Relaxed point defects in GaP (F-43m)

Each is one defect in a periodic cell, named by the atoms that it adds and removes. Nearby atoms may have rearranged, and its site needn't be the most stable one. Unless it was free, the lattice is the bulk crystal's, which may come from another functional.

One Ga vacancy (Ga31P32, net moment 1.5 μB), relaxed in r2SCAN:
63
Lattice="0 10.9039 0 -10.9039 0 0 -10.9039 10.9039 10.9039" pbc="T T T"
Ga -8.22 2.684 0.018
Ga -2.684 8.22 0.018
P -9.616 1.287 1.285
P -1.287 9.616 1.285
P -4.081 1.361 1.359
P -6.822 4.082 1.36
P -1.361 4.081 1.359
P -9.542 6.823 1.359
P -4.082 6.822 1.36
P -6.823 9.542 1.359
Ga -10.884 2.684 2.682
Ga -5.452 2.72 2.718
Ga -8.183 5.452 2.718
Ga -2.72 5.452 2.718
Ga -10.924 8.219 2.682
Ga -5.452 8.183 2.718
Ga -8.219 10.924 2.682
Ga -2.684 10.884 2.682
P -9.541 4.082 4.08
P -4.088 4.088 4.086
P -12.267 6.822 4.08
P -6.815 6.815 4.086
P -9.543 9.543 4.079
P -4.082 9.541 4.08
P -12.265 12.265 4.079
P -6.822 12.267 4.08
Ga -10.904 5.452 5.45
Ga -5.452 5.452 5.45
Ga -13.624 8.184 5.45
Ga -8.183 8.183 5.45
Ga -10.904 10.904 5.45
Ga -5.452 10.904 5.45
Ga -13.624 13.624 5.45
Ga -8.184 13.624 5.45
P -14.992 6.816 6.813
P -9.541 6.822 6.82
P -12.265 9.543 6.821
P -6.822 9.541 6.82
P -14.986 12.267 6.82
P -9.543 12.265 6.821
P -12.267 14.986 6.82
P -6.816 14.992 6.813
Ga -16.356 8.183 8.181
Ga -10.884 8.219 8.217
Ga -13.588 10.924 8.217
Ga -8.219 10.884 8.217
Ga -16.356 13.624 8.181
Ga -10.924 13.588 8.217
Ga -13.624 16.356 8.181
Ga -8.183 16.356 8.181
P -14.985 9.542 9.54
P -17.727 12.265 9.54
P -14.986 14.986 9.539
P -9.542 14.985 9.54
P -17.726 17.726 9.539
P -12.265 17.727 9.54
P -9.616 9.616 9.614
P -12.191 12.191 9.614
Ga -16.356 10.904 10.902
Ga -13.588 13.588 10.881
Ga -16.356 16.356 10.901
Ga -10.904 16.356 10.902
Ga -19.123 19.123 10.881
